Relaxed surfaces of Se6AlIn2RbCs2 (C2)

Miller indices refer to the conventional cell with roughly a = 11.4 Å, b = 11.4 Å, c = 25.3 Å, beta = 90.0°. A slab's termination, or an adsorbate's site, needn't be the most stable one. Unless it was free, the lattice is the bulk crystal's, which may come from another functional.

A (001) slab (4 Al, 8 Cs, 8 In, 4 Rb and 24 Se atoms), relaxed in r2SCAN+rVV10:
48
Lattice="8.0328 0 0 0.0132 8.0328 0 0 0 38.4821" pbc="T T F"
Se 6.057 3.951 8.142
Se 6.049 0.159 8.173
Cs 2.028 0.035 8.733
Cs 2.028 4.035 8.818
Al 6.05 2.074 9.628
In 6.058 6.054 9.656
Se 4.067 1.937 10.986
Se 8.03 1.935 10.993
Se 0.166 6.151 11.118
Se 3.912 6.151 11.111
In 4.069 4.008 12.528
In 8.031 4.008 12.532
Cs 6.056 8.029 13.404
Cs 2.038 0.105 13.503
Se 2.034 3.905 14.142
Se 6.048 4.062 14.189
Se 7.975 0.05 16.384
Se 4.138 0.215 16.423
Rb 4.033 3.839 17.003
Rb 0.024 3.998 17.032
Al 6.074 0.046 17.848
In 2.023 0.045 17.938
Se 5.896 6.025 19.046
Se 6.047 1.989 19.241
Se 2.18 5.863 19.241
Se 2.011 2.146 19.436
In 7.998 6.01 20.544
Al 7.99 1.959 20.634
Rb 4.2 4.006 21.479
Rb 4.048 8.015 21.45
Se 7.983 0.058 22.098
Se 7.824 3.895 22.059
Se 3.974 1.991 24.293
Se 4.137 6.005 24.34
Cs 7.938 5.995 24.979
Cs 0.007 1.99 25.078
In 4.025 0.009 25.95
In 4.031 3.97 25.954
Se 1.889 4.131 27.371
Se 1.895 7.877 27.364
Se 6.098 0.006 27.489
Se 6.102 3.969 27.496
In 1.982 1.985 28.827
Al 5.962 1.986 28.854
Cs 4.008 6.012 29.664
Cs 8.008 6.005 29.749
Se 4.085 1.982 30.34
Se 7.877 1.984 30.309

A (110) slab (8 Al, 16 Cs, 16 In, 8 Rb and 48 Se atoms), relaxed in r2SCAN+rVV10 with the first 38 atoms held:
96
Lattice="8.0328 0 0 -0.0812 24.4555 0 0 0 32.7613" pbc="T T F"
Se 3.879 2.82 14.172
Cs 5.987 5.728 14.21
Cs 5.984 10.623 14.23
In 5.995 1.305 14.327
Al 1.951 1.384 14.328
Se 0.052 2.85 14.332
Cs 1.976 5.839 14.311
Se 1.979 11.033 14.289
Se 1.878 16.141 14.332
In 3.929 17.723 14.347
Se -0.053 21.606 14.29
Rb 3.914 22.236 14.366
Se 6.106 16.371 14.544
Se 4.178 8.074 16.223
Se 7.816 8.078 16.223
In 1.983 9.423 16.314
Se 2.146 0.171 16.375
Cs 0.078 13.826 16.364
Cs 3.933 13.934 16.364
Cs 0.082 18.722 16.377
Se 3.772 19.345 16.371
In -0.05 23.143 16.384
Se 5.768 24.448 16.539
Se 6.113 16.363 18.182
Se 1.99 11.038 18.328
Rb 8.017 2.206 18.396
Se 1.983 5.073 18.389
In -0.012 6.719 18.395
In 3.981 6.715 18.396
Cs 5.991 10.502 18.408
Se 1.884 16.13 18.398
In 3.935 17.714 18.387
Rb 3.754 22.191 18.39
Se 0.114 21.622 18.496
Rb 3.994 2.237 18.563
Se 6.002 5.09 18.551
Se 5.938 24.259 20.24
Al 1.985 9.648 20.307
Se 3.692 19.18 8.036
Se 4.155 7.984 8.059
Se 7.805 8.024 8.066
Cs 7.889 19.149 8.196
In 1.974 9.007 8.718
Cs 3.94 13.998 8.834
Cs -0.022 13.752 8.978
Se 6.083 16.432 10.056
Cs 5.939 10.374 10.235
In 3.887 17.91 10.161
Rb 3.623 21.92 10.18
In 3.973 6.654 10.297
In 7.997 6.667 10.291
Se 2.017 11.033 10.252
Se 0.076 21.795 10.33
Se 1.965 5.032 10.434
Se 1.867 16.192 10.365
Se 5.99 5.065 10.556
Rb 3.983 2.286 10.867
Rb 8.006 2.278 10.909
Se 5.921 24.29 12.177
Se -0.011 8.311 12.314
Se 3.953 8.288 12.328
Al 1.978 9.656 12.336
Se 4.025 13.451 12.298
In 6.032 15.124 12.315
Cs -0.016 18.746 12.283
Se 3.98 19.336 12.337
Al -0.057 22.98 12.299
Se 0.011 13.452 12.399
Al 2.027 14.844 12.357
Se 1.896 24.446 12.374
Se 0 13.293 20.116
Se 4.027 13.358 20.105
Al 1.996 14.628 20.314
Se 2.004 0.039 20.353
Se 4.012 8.298 20.393
Se 7.986 8.309 20.391
In 6.071 14.924 20.363
Al -0.018 23.088 20.385
Se 3.876 19.255 20.521
Cs -0.01 18.558 20.607
Se 0.062 3.018 21.991
Se 3.89 3.018 21.955
Cs 6.005 5.852 22.01
In 3.878 17.106 21.953
Al 1.979 1.584 22.207
In 5.981 1.492 22.251
Se 0.069 21.672 22.338
Cs 1.978 6.279 22.399
Se 2.015 10.505 22.431
Se 1.767 15.855 22.363
Cs 5.731 11.276 22.535
Se 6.128 16.261 22.612
Rb 3.872 22.362 22.558
In -0.023 23.718 23.845
Se 2.195 0.473 24.308
Se 5.855 0.168 24.489

A (11-1) slab (8 Al, 16 Cs, 16 In, 8 Rb and 48 Se atoms), relaxed in r2SCAN+rVV10 with the first 41 atoms held:
96
Lattice="8.0328 0 0 -0.0681 25.7157 0 0 0 31.6254" pbc="T T F"
Se 5.849 0.676 12.677
In 3.943 19.319 12.696
Se 1.983 6.081 12.848
In -0.036 25.104 12.938
Se 6.002 6.147 12.997
Al 1.985 11.026 13.241
Se 1.891 17.811 13.176
Se 6.12 18.095 13.305
Rb 8.017 3.359 13.75
Se 0.001 9.785 13.802
Se 3.968 9.783 13.803
Rb 3.994 3.44 13.899
Se 3.785 21.492 14.112
Cs 0.095 20.902 14.313
Se 1.993 12.946 14.73
Cs 5.998 12.538 14.803
Rb 3.767 24.826 15.14
Se 0.127 24.319 15.419
Cs 0.091 16.247 15.829
Cs 3.946 16.349 15.796
Se 6.019 1.653 16.253
Cs 6 7.881 16.313
Se 1.99 1.872 16.353
Cs 1.989 8.019 16.374
In 3.948 20.572 16.537
Al 0.038 0.565 16.808
Se 6.126 19.225 16.764
Se 1.898 19.071 17.042
Se 3.892 5.107 17.185
In 1.996 12.049 17.157
Se 0.065 5.185 17.328
Se 4.192 10.738 17.492
Se 7.83 10.743 17.491
In 6.009 3.716 17.805
Al 1.964 3.791 17.782
Se 3.954 22.751 17.929
Cs 0.001 22.036 18.163
Se 2.003 14.212 18.566
Cs 6.004 13.728 18.81
Rb 4.008 0.381 18.944
Se -0.027 25.473 19.068
Cs 0.229 13.675 8.644
Se 5.914 24.873 8.572
Se 1.934 25.111 8.687
Se 6.26 16.723 9.021
Cs 1.943 5.53 9.18
Cs 5.979 5.333 9.359
Se 1.863 16.564 9.408
In 4.038 17.79 9.394
Al 7.955 24.34 9.49
Se 3.858 2.665 9.635
In 1.964 9.637 9.563
Se 4.152 8.269 9.793
Se 7.783 8.312 9.807
Se 0.048 2.7 9.854
In 5.945 1.219 10.155
Al 1.966 1.286 10.155
Se 3.979 20.174 10.195
Cs 0.036 19.555 10.355
Se 2.055 11.785 10.959
Cs 5.832 11.278 11.067
Rb 3.927 23.521 11.178
Se 7.958 22.978 11.384
In 6.107 16.135 11.63
Al 2.065 15.897 11.755
Se 0.062 14.59 12.145
Se 4.07 14.636 12.141
In -0.012 7.679 12.343
In 3.976 7.671 12.344
Se 2.179 0.724 12.456
In 6.031 18.679 19.336
Al 2.003 18.438 19.361
Se 0.018 17.075 19.634
Se 3.998 17.093 19.683
In 0.031 10.162 20.019
In 4.037 10.163 20.04
Se 2.144 3.258 20.084
Se 2.026 8.522 20.231
Se 5.896 3.167 20.323
Se 6.059 8.556 20.393
In 3.872 21.927 20.427
Rb 4.042 5.977 20.614
In 0.059 1.773 20.721
Rb 0.017 5.854 20.838
Se 1.799 20.349 20.783
Al 2.088 13.472 20.902
Se 6.041 20.616 21.026
Se 0.096 12.247 21.469
Se 4.095 12.278 21.458
Se 3.727 24.003 21.838
Cs -0.024 23.546 22.176
Se 2.111 15.296 22.396
Cs 6.407 15.1 22.459
Rb 3.746 1.402 22.822
Cs 3.658 18.461 22.975
Se 0.217 1.286 23.15

A (11-1) slab (16 Al, 32 Cs, 32 In, 16 Rb and 96 Se atoms), relaxed in r2SCAN+rVV10 with the first 82 atoms held:
192
Lattice="16.0657 0 0 -0.0681 25.7157 0 0 0 31.6583" pbc="T T F"
Se 2.003 14.212 12.857
Se 10.036 14.212 12.857
Cs 6.004 13.728 13.1
Cs 14.037 13.728 13.1
Rb 4.008 0.381 13.235
Rb 12.041 0.381 13.235
Se -0.027 25.473 13.359
Se 8.006 25.473 13.359
Al 2.05 18.395 13.638
Al 10.083 18.395 13.638
In 6.043 18.62 13.56
In 14.076 18.62 13.56
Se 0.041 17.095 14.056
Se 4.034 17.077 14.057
Se 8.073 17.095 14.056
Se 12.067 17.077 14.057
In 0.001 10.13 14.27
In 3.994 10.127 14.272
In 8.034 10.13 14.27
In 12.027 10.127 14.272
Se 2.16 3.278 14.396
Se 10.192 3.278 14.396
Se 5.862 3.16 14.607
Se 13.895 3.16 14.607
In 3.956 21.803 14.626
In 11.989 21.803 14.626
Se 1.996 8.565 14.778
Se 10.029 8.565 14.778
In 0.045 1.873 14.868
In 8.078 1.873 14.868
Se 6.016 8.631 14.927
Se 14.048 8.631 14.927
Se 1.904 20.295 15.106
Se 9.937 20.295 15.106
Al 1.998 13.51 15.171
Al 10.031 13.51 15.171
Se 6.133 20.579 15.235
Se 14.166 20.579 15.235
Rb -0.003 5.843 15.68
Rb 8.03 5.843 15.68
Se 0.015 12.269 15.732
Se 3.981 12.267 15.733
Se 8.047 12.269 15.732
Se 12.014 12.267 15.733
Rb 4.007 5.924 15.829
Rb 12.04 5.924 15.829
Se 3.798 23.976 16.042
Se 11.831 23.976 16.042
Cs 0.108 23.386 16.243
Cs 8.141 23.386 16.243
Cs 6.011 15.022 16.733
Cs 14.044 15.022 16.733
Se 2.006 15.43 16.66
Se 10.039 15.43 16.66
Rb 3.848 1.595 17.07
Rb 11.881 1.595 17.07
Se 0.208 1.087 17.349
Se 8.241 1.087 17.349
Cs 3.959 18.833 17.726
Cs 11.992 18.833 17.726
Cs 0.105 18.731 17.759
Cs 8.137 18.731 17.759
Se 6.033 4.136 18.183
Se 14.065 4.136 18.183
Cs 6.013 10.365 18.243
Cs 14.046 10.365 18.243
Se 2.003 4.356 18.283
Se 10.036 4.356 18.283
Cs 2.002 10.503 18.304
Cs 10.035 10.503 18.304
In 3.961 23.056 18.467
In 11.994 23.056 18.467
Al 0.051 3.048 18.738
Al 8.084 3.048 18.738
Se 6.139 21.709 18.694
Se 14.172 21.709 18.694
Se 1.911 21.555 18.972
Se 9.944 21.555 18.972
Se 3.905 7.591 19.115
Se 11.938 7.591 19.115
In 2.009 14.533 19.087
In 10.042 14.533 19.087
Se 3.728 21.146 8.201
Se 11.82 21.207 8.209
Cs 8.018 21.163 8.413
Cs 15.891 21.174 8.375
Rb 4.006 3.203 8.605
Cs 13.707 12.072 8.94
Cs 5.762 12.098 8.963
Se 10.157 13.246 8.983
Se 2.185 13.254 8.982
Rb 11.69 24.579 9.31
Rb 3.614 24.379 9.369
Se 0.125 24.326 9.608
Se 8.157 24.334 9.613
Se 6.029 1.525 10.537
Se 14.012 1.559 10.49
Cs 3.931 16.431 10.49
Cs 11.963 16.433 10.497
Se 10.052 1.854 10.621
Cs 0.115 16.266 10.574
Cs 8.146 16.273 10.577
In 3.944 20.601 10.615
In 11.986 20.633 10.621
Se 1.962 1.801 10.677
Al 8.16 0.438 11.018
Al 16.05 0.419 11.014
Se 6.122 19.163 11.008
Se 14.146 19.161 11.01
Cs 1.954 7.927 11.144
Cs 10.004 7.904 11.069
In 2 12.209 11.268
In 10.025 12.203 11.275
Se 1.909 19.065 11.342
Se 9.952 19.074 11.338
Cs 5.989 7.744 11.445
Cs 14.02 7.731 11.387
Se 3.892 5.046 11.473
Se 11.922 5.127 11.669
Se 4.111 10.7 11.729
Se 7.88 10.745 11.708
Se 12.139 10.7 11.729
Se 15.911 10.758 11.705
Se 0.047 5.147 11.765
Se 8.084 5.155 11.769
In 14.008 3.561 12.026
Al 10.007 3.7 12.048
In 6.038 3.561 12.058
Al 1.932 3.698 12.061
Se 4.024 22.677 12.218
Se 12.042 22.699 12.22
Cs 0.004 22.08 12.362
Cs 8.037 22.087 12.367
Se 0.082 7.645 19.329
Se 8.091 7.637 19.315
Se 12.236 13.217 19.391
Se 4.232 13.29 19.38
Se 7.836 13.263 19.385
Se 15.845 13.288 19.376
In 5.961 6.186 19.744
In 14.036 6.186 19.724
Al 2.017 6.268 19.698
Al 10.015 6.264 19.687
Se 3.894 25.201 20.006
Se 11.923 25.205 20.005
Cs 0.039 24.439 20.217
Cs 8.067 24.431 20.213
Se 2.025 16.578 20.653
Se 10.105 16.557 20.675
Se 8.12 2.146 20.983
Se 0.01 2.166 20.991
Rb 4.037 2.773 20.976
Rb 12.088 2.79 20.986
In 6.095 20.991 21.246
In 14.127 20.998 21.247
Cs 6.022 16.428 21.321
Cs 14.048 16.418 21.329
Al 2.037 20.782 21.255
Al 10.071 20.782 21.254
Se 0.081 19.423 21.488
Se 8.118 19.417 21.481
Se 4.019 19.475 21.524
Se 12.053 19.477 21.524
In 0.041 12.489 21.828
In 7.979 12.474 21.85
In 8.031 4.435 21.941
In 0.111 4.465 21.933
Se 2.051 10.886 21.943
In 12.068 12.435 21.85
In 4.039 12.52 21.853
Se 2.273 5.712 22.049
Se 10.014 10.83 22.007
In 11.964 23.611 22.049
Se 10.208 5.703 22.05
In 3.935 23.605 22.051
Se 5.99 10.892 22.182
Se 14.107 10.862 22.192
Se 5.843 5.575 22.32
Se 13.97 5.619 22.323
Al 2.015 15.226 22.561
Al 10.065 15.173 22.56
Rb 12.064 8.43 22.736
Rb 7.832 8.367 22.837
Se 1.798 22.598 22.813
Se 9.83 22.597 22.813
Rb 0.283 8.395 22.888
Se 6.197 23.034 22.893
Se 14.226 23.041 22.893
Se 12.026 14.399 23.514
Se 0.041 14.462 23.492
Se 3.984 14.491 23.518
Se 8.085 14.453 23.502

A (111) slab (12 Al, 24 Cs, 24 In, 12 Rb and 72 Se atoms), relaxed in r2SCAN+rVV10 with the first 56 atoms held:
144
Lattice="8.0328 0 0 -0.0944 25.7663 0 0 0 41.5162" pbc="T T F"
In 3.909 20.632 16.431
Cs 1.962 8.09 16.48
Se 2.133 2.061 16.673
Se 5.836 1.841 16.774
Se 0.001 15.918 16.968
Se 3.994 15.902 16.959
Al 2.011 17.213 17.402
In 6.003 17.44 17.473
Se 0.087 24.312 17.752
Rb 3.727 24.886 17.829
Cs 5.971 12.661 17.894
Se 1.966 13.032 18.078
Cs -0.039 20.846 18.607
Se 3.914 21.561 18.844
Se 4.165 9.617 18.993
Se 7.803 9.621 18.995
Rb 8.003 3.364 19.228
Rb 3.981 3.342 19.397
In 1.97 10.871 19.5
Se 1.865 17.872 19.711
Se 6.093 18.024 19.984
Al -0.07 25.067 20.034
Se 1.97 6.091 20.116
Se 6.006 0.506 20.232
In 3.916 19.371 20.219
Se 5.989 6.056 20.275
Se 1.976 0.623 20.442
In 3.968 7.649 20.635
In -0.025 7.653 20.635
Cs 0.065 15.039 20.92
Cs 3.92 15.141 20.954
Se -0.066 23.078 21.375
Rb 3.901 23.653 21.644
Cs 5.978 11.243 21.826
Se 1.977 11.777 21.918
Cs 0.069 19.687 22.459
Se 3.759 20.281 22.648
In 5.995 1.248 22.706
Al 1.951 1.322 22.731
Se 3.879 2.735 23.031
Se -0.012 8.508 23.08
Se 3.954 8.506 23.08
Se 0.052 2.714 23.192
Al 1.972 9.84 23.365
Se 6.1 16.883 23.438
Se 1.871 16.594 23.572
In -0.063 23.886 23.844
Cs 5.987 5.486 23.973
Cs 1.976 5.561 24.104
In 3.922 18.102 24.055
Se 2.052 25.298 24.297
Se 5.754 25.077 24.398
Se 0.014 13.388 24.592
Se 4.007 13.373 24.583
Al 2.024 14.683 25.026
In 6.016 14.91 25.097
Se 6.1 21.48 8.147
Se 1.72 21.204 8.348
In 3.893 22.193 9.033
Se 0.059 17.991 9.817
Se 3.865 18.048 9.788
In 6.005 19.509 9.861
Se 0.183 1.36 10.037
Al 1.942 19.456 9.976
Rb 3.629 1.432 10.06
Cs 7.931 23.494 10.563
Se 3.889 23.93 10.978
Se 4.149 12.006 11.238
Se 7.811 12.02 11.244
Rb 8.005 5.783 12.067
In 1.967 12.848 12.132
Rb 3.978 5.841 12.222
Se 1.816 20.449 12.212
Al 0.035 1.817 12.258
Se 6.107 20.581 12.297
Se 5.986 3.08 12.58
In 3.923 21.859 12.6
Se 1.958 8.489 12.742
Se 5.988 8.491 12.792
Se 1.991 3.174 12.866
In 3.973 10.108 12.971
In 7.988 10.12 12.975
Cs -0.02 17.65 13.371
Cs 3.954 17.767 13.354
Se 7.926 25.644 13.71
Rb 4.024 0.339 13.902
Cs 5.962 13.81 13.912
Se 1.969 14.268 14.246
Cs 0.029 22.259 14.711
Se 3.798 22.822 15.041
In 5.964 3.749 15.071
Al 1.946 3.857 15.147
Se -0.038 11.058 15.423
Se 3.96 11.05 15.419
Se 0.022 5.229 15.632
Se 3.874 5.246 15.61
Al 1.963 12.337 15.74
Se 6.104 19.438 15.871
Se 1.852 19.137 16.002
In 0.02 0.64 16.165
Cs 5.982 8.011 16.384
Cs 5.965 10.049 25.437
Se 0.084 21.768 25.372
Rb 3.769 22.284 25.485
Se 2.004 10.525 25.711
Cs -0.027 18.29 26.26
Se 3.965 18.963 26.5
Se 4.131 7.125 26.661
Se 7.85 7.138 26.672
Rb 8.006 0.844 26.761
Rb 3.996 0.851 26.855
In 1.98 8.429 27.215
Se 1.895 15.325 27.351
Al -0.053 22.575 27.603
Se 6.083 15.417 27.672
Se 6.002 3.605 27.78
Se 1.964 3.567 27.851
Se 5.906 23.722 27.873
Cs 0.068 12.495 28.001
Se 1.899 23.896 28.009
Cs 3.91 12.653 28.104
In 3.926 16.888 28.08
In 3.964 5.142 28.279
In -0.014 5.167 28.309
Se 0.013 20.6 29.031
Cs 5.977 8.573 29.403
Se 1.983 9.356 29.643
Rb 3.896 20.872 29.56
Al 1.887 24.74 30.239
Cs 0.032 17.184 30.255
In 5.867 24.608 30.298
Se 3.896 0.423 30.432
Se 0.046 0.385 30.541
Se 3.728 17.483 30.485
Se 3.951 5.996 30.741
Se -0.019 6.028 30.777
In -0.021 22.061 31.118
Al 1.98 7.407 31.162
Cs 5.999 3.053 31.276
Cs 1.964 3.158 31.576
Se 2.131 23.049 31.905
Se 5.783 22.696 32.054
Se 2.042 7.97 33.365
Cs 5.753 7.593 33.485
